Relaxed crystal structures

Mg2VO3 (Fddd), relaxed in r2SCAN+U:
{"group": "Fddd", "origin": 2, "cell": {"a": 6.023, "b": 8.485, "c": 17.942}, "sites": [["V", "16g", 0.125, 0.125, 0.7082], ["Mg", "16g", 0.125, 0.125, 0.0415], ["Mg", "16g", 0.125, 0.125, 0.8745], ["O", "16e", 0.8826, 0.125, 0.125], ["O", "32h", 0.6208, 0.3795, 0.0432]]}
